Relaxed surfaces of Mo15S19 (P63/m)

Miller indices refer to the conventional cell with roughly a = 9.2 Å, c = 19.0 Å. A slab's termination, or an adsorbate's site, needn't be the most stable one. Unless it was free, the lattice is the bulk crystal's, which may come from another functional.

A (10-10) slab with H added as an adsorbate (1 H, 60 Mo and 76 S atoms), relaxed in RPBE with the first 68 atoms held:
137
Lattice="9.4067 0 0 0 19.2723 0 0 0 33.2419" pbc="T T F"
S 8.287 14.454 6.02
S 1.688 12.365 6.209
S 1.688 16.543 6.209
Mo 8.91 12.245 7.205
Mo 8.91 16.664 7.205
Mo 1.027 14.454 7.275
S 6.686 12.35 8.234
S 6.686 16.558 8.234
S 0.087 10.314 8.486
Mo 7.937 14.454 8.485
S 0.087 18.594 8.486
Mo 1.674 12.172 8.647
Mo 1.674 16.737 8.647
S 3.597 10.603 8.74
S 3.597 18.306 8.74
S 2.918 14.454 8.835
S 6.349 0.917 8.946
S 6.349 8.719 8.946
Mo 8.583 12.148 9.831
Mo 8.583 16.761 9.831
Mo 4.17 1.059 10.002
Mo 4.17 8.577 10.002
Mo 5.727 10.839 9.998
Mo 0.784 14.454 10.045
Mo 5.727 18.069 9.998
S 7.881 14.454 10.922
S 1.942 0.973 11.065
S 1.942 8.663 11.065
S 1.231 12.348 11.104
S 1.231 16.561 11.104
Mo 3.186 10.823 11.168
S 4.725 12.667 11.192
S 4.725 16.241 11.192
Mo 3.186 18.086 11.168
S 4.75 3.013 11.306
S 4.75 6.623 11.306
Mo 6.33 1.176 11.404
Mo 6.33 8.46 11.404
S 8.253 2.744 11.478
S 8.253 6.893 11.478
S 7.598 10.569 11.492
S 7.598 18.34 11.492
S 1.604 4.818 11.665
Mo 3.815 1.21 12.619
Mo 8.74 4.818 12.638
Mo 3.815 8.426 12.619
Mo 0.913 2.498 12.748
Mo 0.913 7.138 12.748
Mo 5.399 10.816 12.683
Mo 5.399 18.092 12.683
S 3.126 10.541 13.619
S 3.126 18.367 13.619
S 5.938 0.934 13.83
S 6.59 4.818 13.83
S 5.938 8.702 13.83
Mo 7.849 2.504 13.899
Mo 7.849 7.132 13.899
S 0.013 0.659 14.028
S 0.013 8.977 14.028
Mo 1.589 4.818 14.119
S 3.44 14.454 14.165
S 2.837 2.76 14.29
S 2.837 6.876 14.29
S 6.309 12.393 14.397
S 6.309 16.516 14.397
Mo 8.556 4.818 15.336
Mo 4.017 12.145 15.294
Mo 4.017 16.763 15.294
Mo 0.687 2.51 15.447
Mo 5.555 14.454 15.406
Mo 0.689 7.131 15.452
S 7.799 2.759 16.344
S 7.805 6.873 16.343
S 1.869 12.396 16.455
S 1.868 16.513 16.453
S 1.265 4.816 16.576
Mo 3.117 14.454 16.624
S 4.69 10.294 16.715
S 4.691 18.612 16.714
Mo 6.261 12.137 16.843
Mo 6.26 16.766 16.844
S 8.175 10.564 16.91
S 7.521 14.453 16.912
S 8.171 18.338 16.91
S 1.573 0.907 17.124
S 1.576 8.732 17.127
Mo 3.793 12.134 17.995
Mo 3.793 16.773 17.996
Mo 8.706 1.181 18.058
Mo 8.711 8.449 18.057
Mo 0.889 10.847 18.126
Mo 5.373 14.449 18.105
Mo 0.886 18.063 18.122
S 3.102 14.453 19.079
S 6.503 0.933 19.249
S 6.525 8.667 19.244
Mo 7.792 10.792 19.345
S 5.865 12.372 19.263
S 5.858 16.525 19.265
Mo 7.778 18.096 19.337
S 9.367 12.641 19.446
S 9.359 16.261 19.436
S 9.372 3.032 19.55
S 9.368 6.597 19.549
Mo 1.507 1.187 19.575
S 3.444 2.737 19.648
Mo 1.502 8.457 19.583
S 3.458 6.925 19.656
S 2.755 10.618 19.688
S 2.757 18.301 19.677
S 6.203 4.838 19.815
Mo 8.372 1.201 20.743
Mo 3.904 4.834 20.736
Mo 0.529 18.216 20.74
Mo 8.405 8.43 20.755
Mo 0.534 10.689 20.76
Mo 5.503 2.511 20.907
Mo 5.533 7.098 20.943
S 7.764 10.552 21.809
S 7.756 18.352 21.796
S 1.098 0.972 22.005
S 1.767 4.843 21.96
S 1.092 8.656 22.031
Mo 3.027 2.544 22.117
Mo 3.05 7.079 22.154
S 4.571 8.982 22.169
S 4.599 0.678 22.25
Mo 6.185 4.815 22.256
S 7.408 2.698 22.498
S 7.446 6.902 22.52
Mo 5.184 2.597 23.542
Mo 3.687 4.826 23.49
H 5.196 8.999 23.473
Mo 5.243 6.941 23.598
S 3.003 2.729 24.554
S 3.045 6.916 24.592
S 5.848 4.797 24.733

A (10-10) slab with H added as an adsorbate (1 H, 60 Mo and 76 S atoms), relaxed in RPBE with the first 68 atoms held:
137
Lattice="9.4067 0 0 0 19.2723 0 0 0 33.2419" pbc="T T F"
S 8.287 14.454 6.02
S 1.688 12.365 6.209
S 1.688 16.543 6.209
Mo 8.91 12.245 7.205
Mo 8.91 16.664 7.205
Mo 1.027 14.454 7.275
S 6.686 12.35 8.234
S 6.686 16.558 8.234
S 0.087 10.314 8.486
Mo 7.937 14.454 8.485
S 0.087 18.594 8.486
Mo 1.674 12.172 8.647
Mo 1.674 16.737 8.647
S 3.597 10.603 8.74
S 3.597 18.306 8.74
S 2.918 14.454 8.835
S 6.349 0.917 8.946
S 6.349 8.719 8.946
Mo 8.583 12.148 9.831
Mo 8.583 16.761 9.831
Mo 4.17 1.059 10.002
Mo 4.17 8.577 10.002
Mo 5.727 10.839 9.998
Mo 0.784 14.454 10.045
Mo 5.727 18.069 9.998
S 7.881 14.454 10.922
S 1.942 0.973 11.065
S 1.942 8.663 11.065
S 1.231 12.348 11.104
S 1.231 16.561 11.104
Mo 3.186 10.823 11.168
S 4.725 12.667 11.192
S 4.725 16.241 11.192
Mo 3.186 18.086 11.168
S 4.75 3.013 11.306
S 4.75 6.623 11.306
Mo 6.33 1.176 11.404
Mo 6.33 8.46 11.404
S 8.253 2.744 11.478
S 8.253 6.893 11.478
S 7.598 10.569 11.492
S 7.598 18.34 11.492
S 1.604 4.818 11.665
Mo 3.815 1.21 12.619
Mo 8.74 4.818 12.638
Mo 3.815 8.426 12.619
Mo 0.913 2.498 12.748
Mo 0.913 7.138 12.748
Mo 5.399 10.816 12.683
Mo 5.399 18.092 12.683
S 3.126 10.541 13.619
S 3.126 18.367 13.619
S 5.938 0.934 13.83
S 6.59 4.818 13.83
S 5.938 8.702 13.83
Mo 7.849 2.504 13.899
Mo 7.849 7.132 13.899
S 0.013 0.659 14.028
S 0.013 8.977 14.028
Mo 1.589 4.818 14.119
S 3.44 14.454 14.165
S 2.837 2.76 14.29
S 2.837 6.876 14.29
S 6.309 12.393 14.397
S 6.309 16.516 14.397
Mo 8.556 4.818 15.336
Mo 4.017 12.145 15.294
Mo 4.017 16.763 15.294
Mo 5.553 14.453 15.397
Mo 0.693 2.501 15.459
Mo 0.692 7.129 15.451
S 7.807 2.758 16.334
S 7.811 6.884 16.344
S 1.88 12.415 16.465
S 1.876 16.549 16.513
S 1.267 4.819 16.576
Mo 3.129 14.476 16.632
S 4.709 10.3 16.705
S 4.676 18.605 16.722
Mo 6.28 12.142 16.837
Mo 6.228 16.73 16.839
S 8.192 10.577 16.91
S 7.526 14.465 16.89
S 8.129 18.35 16.975
S 1.609 8.729 17.119
S 1.592 0.933 17.176
Mo 8.735 1.209 18.044
Mo 3.819 12.142 17.993
Mo 3.841 16.758 18.021
Mo 8.74 8.456 18.052
Mo 0.916 10.842 18.124
Mo 5.398 14.468 18.115
Mo 0.885 18.115 18.251
S 3.124 14.449 19.086
S 6.609 0.919 19.269
S 6.553 8.718 19.252
Mo 7.807 10.829 19.328
S 5.89 12.389 19.263
S 5.905 16.522 19.313
S 0.021 3.023 19.446
S 9.384 12.654 19.435
Mo 7.903 18.128 19.375
S 0.03 6.606 19.531
Mo 1.588 1.194 19.629
S 3.525 6.923 19.647
Mo 1.568 8.442 19.566
S 0.001 16.251 19.625
S 3.549 2.722 19.656
S 2.801 10.607 19.667
S 2.858 18.313 19.746
S 6.284 4.827 19.814
Mo 8.567 1.138 20.748
Mo 3.982 4.826 20.711
Mo 8.444 8.45 20.731
Mo 0.574 10.698 20.73
Mo 0.69 18.157 20.848
Mo 5.615 2.535 20.929
Mo 5.584 7.131 20.915
H 7.009 17.594 21.544
S 7.794 10.567 21.78
S 1.861 4.803 21.943
S 1.171 8.678 21.992
S 1.272 0.91 22.051
Mo 3.116 2.539 22.121
Mo 3.089 7.105 22.108
S 8.001 18.353 22.129
S 4.73 0.694 22.272
Mo 6.244 4.829 22.253
S 4.671 8.967 22.256
S 7.557 2.734 22.481
S 7.503 6.937 22.491
Mo 5.336 2.636 23.529
Mo 3.759 4.826 23.494
Mo 5.285 7.041 23.53
S 3.104 6.918 24.541
S 3.159 2.723 24.555
S 5.924 4.844 24.72

A (10-10) slab with N added as an adsorbate (60 Mo, 1 N and 76 S atoms), relaxed in RPBE with the first 68 atoms held:
137
Lattice="9.4067 0 0 0 19.2723 0 0 0 33.2419" pbc="T T F"
S 8.287 14.454 6.02
S 1.688 12.365 6.209
S 1.688 16.543 6.209
Mo 8.91 12.245 7.205
Mo 8.91 16.664 7.205
Mo 1.027 14.454 7.275
S 6.686 12.35 8.234
S 6.686 16.558 8.234
S 0.087 10.314 8.486
Mo 7.937 14.454 8.485
S 0.087 18.594 8.486
Mo 1.674 12.172 8.647
Mo 1.674 16.737 8.647
S 3.597 10.603 8.74
S 3.597 18.306 8.74
S 2.918 14.454 8.835
S 6.349 0.917 8.946
S 6.349 8.719 8.946
Mo 8.583 12.148 9.831
Mo 8.583 16.761 9.831
Mo 4.17 1.059 10.002
Mo 4.17 8.577 10.002
Mo 5.727 10.839 9.998
Mo 0.784 14.454 10.045
Mo 5.727 18.069 9.998
S 7.881 14.454 10.922
S 1.942 0.973 11.065
S 1.942 8.663 11.065
S 1.231 12.348 11.104
S 1.231 16.561 11.104
Mo 3.186 10.823 11.168
S 4.725 12.667 11.192
S 4.725 16.241 11.192
Mo 3.186 18.086 11.168
S 4.75 3.013 11.306
S 4.75 6.623 11.306
Mo 6.33 1.176 11.404
Mo 6.33 8.46 11.404
S 8.253 2.744 11.478
S 8.253 6.893 11.478
S 7.598 10.569 11.492
S 7.598 18.34 11.492
S 1.604 4.818 11.665
Mo 3.815 1.21 12.619
Mo 8.74 4.818 12.638
Mo 3.815 8.426 12.619
Mo 0.913 2.498 12.748
Mo 0.913 7.138 12.748
Mo 5.399 10.816 12.683
Mo 5.399 18.092 12.683
S 3.126 10.541 13.619
S 3.126 18.367 13.619
S 5.938 0.934 13.83
S 6.59 4.818 13.83
S 5.938 8.702 13.83
Mo 7.849 2.504 13.899
Mo 7.849 7.132 13.899
S 0.013 0.659 14.028
S 0.013 8.977 14.028
Mo 1.589 4.818 14.119
S 3.44 14.454 14.165
S 2.837 2.76 14.29
S 2.837 6.876 14.29
S 6.309 12.393 14.397
S 6.309 16.516 14.397
Mo 8.556 4.818 15.336
Mo 4.017 12.145 15.294
Mo 4.017 16.763 15.294
Mo 0.687 2.509 15.444
Mo 0.686 7.12 15.439
Mo 5.554 14.455 15.409
S 7.805 2.761 16.346
S 7.804 6.88 16.348
S 1.862 12.382 16.453
S 1.861 16.506 16.455
S 1.267 4.819 16.575
Mo 3.108 14.447 16.621
S 4.696 10.295 16.707
S 4.689 18.616 16.709
Mo 6.268 12.137 16.844
Mo 6.26 16.774 16.842
S 8.17 10.559 16.928
S 7.521 14.458 16.913
S 8.165 18.347 16.915
S 1.587 0.912 17.116
S 1.614 8.701 17.139
Mo 3.798 12.138 17.984
Mo 3.785 16.779 17.992
Mo 8.713 1.188 18.064
Mo 8.731 8.45 18.085
Mo 0.886 10.805 18.138
Mo 5.368 14.461 18.099
Mo 0.886 18.073 18.116
S 3.095 14.452 19.074
S 6.506 0.963 19.26
S 6.541 8.636 19.266
Mo 7.75 10.823 19.334
S 5.858 12.394 19.266
S 5.849 16.536 19.261
Mo 7.762 18.107 19.333
S 9.336 12.621 19.434
S 9.341 16.283 19.443
S 9.405 3.059 19.524
Mo 1.53 1.217 19.553
S 3.449 2.808 19.637
S 0.008 6.594 19.569
S 3.501 6.893 19.631
Mo 1.542 8.422 19.571
S 2.782 10.589 19.679
S 2.763 18.33 19.657
S 6.23 4.833 19.879
Mo 8.413 1.223 20.729
Mo 0.545 10.664 20.734
Mo 0.534 18.259 20.726
Mo 8.421 8.454 20.772
Mo 5.506 2.558 20.944
Mo 3.955 4.863 20.859
Mo 5.55 7.139 20.96
S 7.741 10.569 21.771
S 7.749 18.39 21.776
S 1.124 1.01 21.996
S 1.141 8.647 22.019
Mo 3.075 2.588 22.094
S 1.799 4.883 22.067
Mo 3.13 7.139 22.101
S 4.62 0.72 22.278
Mo 6.229 4.856 22.33
S 7.448 2.77 22.465
S 7.463 6.949 22.531
S 4.786 8.855 22.454
Mo 5.237 2.647 23.556
Mo 3.727 4.874 23.605
Mo 5.635 7.192 24.206
S 2.998 2.798 24.512
S 3.221 7.043 24.53
S 5.923 4.796 24.818
N 6.279 7.987 25.523

A (10-10) slab with N added as an adsorbate (60 Mo, 1 N and 76 S atoms), relaxed in RPBE with the first 68 atoms held:
137
Lattice="9.4067 0 0 0 19.2723 0 0 0 33.2419" pbc="T T F"
S 8.287 14.454 6.02
S 1.688 12.365 6.209
S 1.688 16.543 6.209
Mo 8.91 12.245 7.205
Mo 8.91 16.664 7.205
Mo 1.027 14.454 7.275
S 6.686 12.35 8.234
S 6.686 16.558 8.234
S 0.087 10.314 8.486
Mo 7.937 14.454 8.485
S 0.087 18.594 8.486
Mo 1.674 12.172 8.647
Mo 1.674 16.737 8.647
S 3.597 10.603 8.74
S 3.597 18.306 8.74
S 2.918 14.454 8.835
S 6.349 0.917 8.946
S 6.349 8.719 8.946
Mo 8.583 12.148 9.831
Mo 8.583 16.761 9.831
Mo 4.17 1.059 10.002
Mo 4.17 8.577 10.002
Mo 5.727 10.839 9.998
Mo 0.784 14.454 10.045
Mo 5.727 18.069 9.998
S 7.881 14.454 10.922
S 1.942 0.973 11.065
S 1.942 8.663 11.065
S 1.231 12.348 11.104
S 1.231 16.561 11.104
Mo 3.186 10.823 11.168
S 4.725 12.667 11.192
S 4.725 16.241 11.192
Mo 3.186 18.086 11.168
S 4.75 3.013 11.306
S 4.75 6.623 11.306
Mo 6.33 1.176 11.404
Mo 6.33 8.46 11.404
S 8.253 2.744 11.478
S 8.253 6.893 11.478
S 7.598 10.569 11.492
S 7.598 18.34 11.492
S 1.604 4.818 11.665
Mo 3.815 1.21 12.619
Mo 8.74 4.818 12.638
Mo 3.815 8.426 12.619
Mo 0.913 2.498 12.748
Mo 0.913 7.138 12.748
Mo 5.399 10.816 12.683
Mo 5.399 18.092 12.683
S 3.126 10.541 13.619
S 3.126 18.367 13.619
S 5.938 0.934 13.83
S 6.59 4.818 13.83
S 5.938 8.702 13.83
Mo 7.849 2.504 13.899
Mo 7.849 7.132 13.899
S 0.013 0.659 14.028
S 0.013 8.977 14.028
Mo 1.589 4.818 14.119
S 3.44 14.454 14.165
S 2.837 2.76 14.29
S 2.837 6.876 14.29
S 6.309 12.393 14.397
S 6.309 16.516 14.397
Mo 8.556 4.818 15.336
Mo 4.017 12.145 15.294
Mo 4.017 16.763 15.294
Mo 0.686 2.513 15.45
Mo 5.55 14.451 15.413
Mo 0.688 7.138 15.452
S 7.802 2.755 16.346
S 7.801 6.875 16.333
S 1.863 16.52 16.449
S 1.861 12.386 16.451
S 1.267 4.813 16.575
Mo 3.109 14.458 16.622
S 4.68 10.296 16.722
S 4.694 18.611 16.709
Mo 6.254 12.131 16.842
Mo 6.263 16.771 16.846
S 8.159 10.577 16.917
S 7.525 14.444 16.908
S 8.166 18.343 16.917
S 1.587 0.91 17.125
S 1.577 8.757 17.129
Mo 8.718 8.46 17.992
Mo 3.771 12.145 18.005
Mo 3.795 16.767 17.986
Mo 8.712 1.184 18.073
Mo 0.867 10.904 18.125
Mo 5.374 14.439 18.105
Mo 0.887 18.079 18.126
S 3.102 14.442 19.076
S 6.568 8.708 19.187
S 6.505 0.955 19.254
S 5.853 12.353 19.267
S 9.286 12.823 19.315
S 5.857 16.52 19.261
Mo 7.76 18.101 19.33
S 9.377 6.59 19.371
Mo 7.815 10.841 19.357
S 9.333 16.275 19.426
S 0.01 3.045 19.537
Mo 1.552 1.216 19.563
S 3.426 6.898 19.612
Mo 1.554 8.425 19.552
S 3.461 2.754 19.657
S 2.759 10.592 19.665
S 2.775 18.309 19.668
S 6.184 4.843 19.79
Mo 8.415 1.199 20.725
Mo 8.519 8.449 20.657
Mo 0.537 18.224 20.724
Mo 3.902 4.849 20.75
Mo 5.511 2.558 20.936
Mo 5.53 7.139 20.863
Mo 0.659 11.12 20.857
N 0.683 12.911 20.984
S 7.888 10.547 21.772
S 7.751 18.37 21.777
S 1.197 8.897 21.946
S 1.125 0.977 21.986
S 1.762 4.897 21.959
Mo 3.043 7.213 22.024
Mo 2.999 2.56 22.083
Mo 6.168 4.865 22.235
S 4.671 9.021 22.181
S 4.605 0.733 22.299
S 7.51 6.94 22.389
S 7.47 2.77 22.483
Mo 5.305 7.09 23.444
Mo 5.252 2.691 23.509
Mo 3.652 4.911 23.5
S 3.071 2.808 24.512
S 3.133 7.057 24.466
S 5.842 4.904 24.706

A (10-10) slab (60 Mo and 76 S atoms), relaxed in RPBE with the first 68 atoms held:
136
Lattice="9.4067 0 0 0 19.2723 0 0 0 33.2419" pbc="T T F"
S 8.287 14.454 6.02
S 1.688 12.365 6.209
S 1.688 16.543 6.209
Mo 8.91 12.245 7.205
Mo 8.91 16.664 7.205
Mo 1.027 14.454 7.275
S 6.686 12.35 8.234
S 6.686 16.558 8.234
S 0.087 10.314 8.486
Mo 7.937 14.454 8.485
S 0.087 18.594 8.486
Mo 1.674 12.172 8.647
Mo 1.674 16.737 8.647
S 3.597 10.603 8.74
S 3.597 18.306 8.74
S 2.918 14.454 8.835
S 6.349 0.917 8.946
S 6.349 8.719 8.946
Mo 8.583 12.148 9.831
Mo 8.583 16.761 9.831
Mo 4.17 1.059 10.002
Mo 4.17 8.577 10.002
Mo 5.727 10.839 9.998
Mo 0.784 14.454 10.045
Mo 5.727 18.069 9.998
S 7.881 14.454 10.922
S 1.942 0.973 11.065
S 1.942 8.663 11.065
S 1.231 12.348 11.104
S 1.231 16.561 11.104
Mo 3.186 10.823 11.168
S 4.725 12.667 11.192
S 4.725 16.241 11.192
Mo 3.186 18.086 11.168
S 4.75 3.013 11.306
S 4.75 6.623 11.306
Mo 6.33 1.176 11.404
Mo 6.33 8.46 11.404
S 8.253 2.744 11.478
S 8.253 6.893 11.478
S 7.598 10.569 11.492
S 7.598 18.34 11.492
S 1.604 4.818 11.665
Mo 3.815 1.21 12.619
Mo 8.74 4.818 12.638
Mo 3.815 8.426 12.619
Mo 0.913 2.498 12.748
Mo 0.913 7.138 12.748
Mo 5.399 10.816 12.683
Mo 5.399 18.092 12.683
S 3.126 10.541 13.619
S 3.126 18.367 13.619
S 5.938 0.934 13.83
S 6.59 4.818 13.83
S 5.938 8.702 13.83
Mo 7.849 2.504 13.899
Mo 7.849 7.132 13.899
S 0.013 0.659 14.028
S 0.013 8.977 14.028
Mo 1.589 4.818 14.119
S 3.44 14.454 14.165
S 2.837 2.76 14.29
S 2.837 6.876 14.29
S 6.309 12.393 14.397
S 6.309 16.516 14.397
Mo 8.556 4.818 15.336
Mo 4.017 12.145 15.294
Mo 4.017 16.763 15.294
Mo 0.686 2.51 15.447
Mo 0.687 7.127 15.447
Mo 5.554 14.455 15.407
S 7.802 2.754 16.345
S 7.802 6.88 16.345
S 1.867 12.396 16.452
S 1.865 16.514 16.451
S 1.263 4.818 16.576
Mo 3.114 14.455 16.622
S 4.692 10.295 16.713
S 4.693 18.612 16.711
Mo 6.263 12.14 16.843
Mo 6.264 16.769 16.843
S 8.172 10.571 16.913
S 7.521 14.453 16.912
S 8.171 18.338 16.915
S 1.58 0.91 17.125
S 1.578 8.73 17.122
Mo 3.793 12.136 17.993
Mo 3.792 16.773 17.991
Mo 8.711 1.18 18.063
Mo 8.711 8.456 18.059
Mo 0.888 10.846 18.122
Mo 5.372 14.454 18.104
Mo 0.887 18.067 18.123
S 3.1 14.454 19.077
S 6.512 0.928 19.256
S 6.515 8.709 19.251
Mo 7.779 10.818 19.339
S 5.858 12.381 19.264
S 5.856 16.526 19.264
Mo 7.773 18.089 19.336
S 9.363 12.649 19.439
S 9.355 16.261 19.437
S 9.393 3.032 19.547
S 9.389 6.606 19.55
Mo 1.524 1.19 19.572
S 3.478 2.716 19.625
S 3.478 6.929 19.625
Mo 1.517 8.452 19.572
S 2.761 10.61 19.676
S 2.764 18.303 19.674
S 6.239 4.819 19.817
Mo 8.39 1.202 20.745
Mo 3.926 4.821 20.683
Mo 8.383 8.432 20.747
Mo 0.534 10.69 20.738
Mo 0.535 18.221 20.734
Mo 5.528 2.513 20.902
Mo 5.529 7.131 20.9
S 7.761 10.554 21.796
S 7.757 18.354 21.789
S 1.798 4.819 21.899
S 1.113 0.972 22
S 1.109 8.665 22.003
Mo 3.041 2.544 22.089
Mo 3.043 7.093 22.092
S 4.627 0.681 22.255
Mo 6.186 4.821 22.252
S 4.623 8.959 22.252
S 7.42 2.712 22.507
S 7.415 6.931 22.508
Mo 5.197 2.611 23.541
Mo 3.695 4.821 23.454
Mo 5.192 7.033 23.543
S 3.013 2.738 24.531
S 3.01 6.902 24.534
S 5.836 4.823 24.717

A (10-10) slab with H added as an adsorbate (1 H, 30 Mo and 38 S atoms), relaxed in RPBE with the first 50 atoms held:
69
Lattice="9.4067 0 0 0 19.2723 0 0 0 25.0954" pbc="T T F"
S 8.21 14.454 6.014
S 1.526 12.338 6.238
S 1.526 16.571 6.238
Mo 8.759 12.255 7.248
Mo 0.993 14.454 7.23
Mo 8.759 16.653 7.248
S 6.536 12.365 8.277
S 6.536 16.543 8.277
S 0.008 10.312 8.473
Mo 7.87 14.454 8.481
S 0.008 18.597 8.473
Mo 1.646 12.128 8.671
Mo 1.646 16.78 8.671
S 3.489 10.57 8.807
S 2.876 14.454 8.793
S 3.489 18.339 8.807
S 6.357 0.928 9.005
S 6.357 8.708 9.005
Mo 8.52 12.165 9.799
Mo 8.52 16.743 9.799
Mo 4.107 1.106 9.986
Mo 4.107 8.53 9.986
Mo 0.724 14.454 9.982
Mo 5.618 10.78 10.06
Mo 5.618 18.128 10.06
S 7.846 14.454 10.931
S 1.858 0.983 11.039
S 1.858 8.654 11.039
S 1.148 12.362 11.076
S 1.148 16.546 11.076
Mo 3.05 10.855 11.192
Mo 3.05 18.053 11.192
S 4.789 3.025 11.278
S 4.789 6.611 11.278
S 4.618 12.661 11.317
S 4.618 16.247 11.317
Mo 6.356 1.219 11.403
Mo 6.356 8.417 11.403
S 8.259 2.726 11.519
S 8.259 6.91 11.519
S 7.548 10.619 11.556
S 7.548 18.29 11.556
S 1.561 4.818 11.665
Mo 3.788 1.144 12.536
Mo 3.788 8.492 12.536
Mo 8.683 4.818 12.614
Mo 5.3 10.742 12.609
Mo 5.3 18.166 12.609
Mo 0.886 2.529 12.796
Mo 0.886 7.107 12.796
S 3.06 10.577 13.596
S 3.052 18.343 13.591
S 5.918 0.935 13.79
S 6.522 4.84 13.812
S 5.894 8.683 13.796
Mo 7.777 2.498 13.942
Mo 7.776 7.116 13.974
S 9.326 8.999 13.994
S 9.4 0.677 14.124
Mo 1.551 4.832 14.102
S 2.863 2.727 14.317
S 2.857 6.92 14.327
Mo 8.439 4.833 15.338
H 0.529 9.017 15.306
Mo 0.626 2.617 15.354
Mo 0.642 6.958 15.397
S 7.855 2.722 16.371
S 7.858 6.929 16.406
S 1.212 4.826 16.573

A (10-10) slab with H added as an adsorbate (1 H, 30 Mo and 38 S atoms), relaxed in RPBE with the first 50 atoms held:
69
Lattice="9.4067 0 0 0 19.2723 0 0 0 25.0954" pbc="T T F"
S 8.21 14.454 6.014
S 1.526 12.338 6.238
S 1.526 16.571 6.238
Mo 8.759 12.255 7.248
Mo 0.993 14.454 7.23
Mo 8.759 16.653 7.248
S 6.536 12.365 8.277
S 6.536 16.543 8.277
S 0.008 10.312 8.473
Mo 7.87 14.454 8.481
S 0.008 18.597 8.473
Mo 1.646 12.128 8.671
Mo 1.646 16.78 8.671
S 3.489 10.57 8.807
S 2.876 14.454 8.793
S 3.489 18.339 8.807
S 6.357 0.928 9.005
S 6.357 8.708 9.005
Mo 8.52 12.165 9.799
Mo 8.52 16.743 9.799
Mo 4.107 1.106 9.986
Mo 4.107 8.53 9.986
Mo 0.724 14.454 9.982
Mo 5.618 10.78 10.06
Mo 5.618 18.128 10.06
S 7.846 14.454 10.931
S 1.858 0.983 11.039
S 1.858 8.654 11.039
S 1.148 12.362 11.076
S 1.148 16.546 11.076
Mo 3.05 10.855 11.192
Mo 3.05 18.053 11.192
S 4.789 3.025 11.278
S 4.789 6.611 11.278
S 4.618 12.661 11.317
S 4.618 16.247 11.317
Mo 6.356 1.219 11.403
Mo 6.356 8.417 11.403
S 8.259 2.726 11.519
S 8.259 6.91 11.519
S 7.548 10.619 11.556
S 7.548 18.29 11.556
S 1.561 4.818 11.665
Mo 3.788 1.144 12.536
Mo 3.788 8.492 12.536
Mo 8.683 4.818 12.614
Mo 5.3 10.742 12.609
Mo 5.3 18.166 12.609
Mo 0.886 2.529 12.796
Mo 0.886 7.107 12.796
S 3.05 10.565 13.59
S 3.083 18.019 13.661
S 5.897 0.93 13.8
S 6.529 4.809 13.804
S 5.916 8.704 13.788
Mo 7.766 2.496 13.93
Mo 7.76 7.145 13.922
H 2.722 0.015 14.137
S 9.398 0.673 14.129
Mo 1.532 4.818 14.115
S 9.396 8.961 14.12
S 2.877 2.724 14.329
S 2.872 6.908 14.32
Mo 0.648 7.019 15.346
Mo 0.64 2.631 15.353
Mo 8.412 4.822 15.365
S 7.872 2.707 16.361
S 7.88 6.942 16.354
S 1.197 4.82 16.582

A (10-10) slab with OH added as an adsorbate (1 H, 30 Mo, 1 O and 38 S atoms), relaxed in RPBE with the first 50 atoms held:
70
Lattice="9.4067 0 0 0 19.2723 0 0 0 25.0954" pbc="T T F"
S 8.21 14.454 6.014
S 1.526 12.338 6.238
S 1.526 16.571 6.238
Mo 8.759 12.255 7.248
Mo 0.993 14.454 7.23
Mo 8.759 16.653 7.248
S 6.536 12.365 8.277
S 6.536 16.543 8.277
S 0.008 10.312 8.473
Mo 7.87 14.454 8.481
S 0.008 18.597 8.473
Mo 1.646 12.128 8.671
Mo 1.646 16.78 8.671
S 3.489 10.57 8.807
S 2.876 14.454 8.793
S 3.489 18.339 8.807
S 6.357 0.928 9.005
S 6.357 8.708 9.005
Mo 8.52 12.165 9.799
Mo 8.52 16.743 9.799
Mo 4.107 1.106 9.986
Mo 4.107 8.53 9.986
Mo 0.724 14.454 9.982
Mo 5.618 10.78 10.06
Mo 5.618 18.128 10.06
S 7.846 14.454 10.931
S 1.858 0.983 11.039
S 1.858 8.654 11.039
S 1.148 12.362 11.076
S 1.148 16.546 11.076
Mo 3.05 10.855 11.192
Mo 3.05 18.053 11.192
S 4.789 3.025 11.278
S 4.789 6.611 11.278
S 4.618 12.661 11.317
S 4.618 16.247 11.317
Mo 6.356 1.219 11.403
Mo 6.356 8.417 11.403
S 8.259 2.726 11.519
S 8.259 6.91 11.519
S 7.548 10.619 11.556
S 7.548 18.29 11.556
S 1.561 4.818 11.665
Mo 3.788 1.144 12.536
Mo 3.788 8.492 12.536
Mo 8.683 4.818 12.614
Mo 5.3 10.742 12.609
Mo 5.3 18.166 12.609
Mo 0.886 2.529 12.796
Mo 0.886 7.107 12.796
S 3.065 10.572 13.6
S 3.053 18.342 13.59
S 5.922 0.944 13.789
S 5.915 8.688 13.805
Mo 7.805 2.506 13.945
S 6.587 4.869 13.894
Mo 7.827 7.157 13.914
S 9.351 9.086 13.892
S 9.386 0.621 14.057
Mo 1.556 4.815 14.153
S 2.855 2.692 14.318
S 2.839 6.86 14.343
Mo 8.628 4.831 15.314
Mo 0.611 2.496 15.378
Mo 0.779 7.556 15.412
H 1.693 9.813 16.317
S 7.855 2.78 16.38
S 8.162 6.901 16.372
S 1.336 4.447 16.616
O 1.526 8.889 16.567
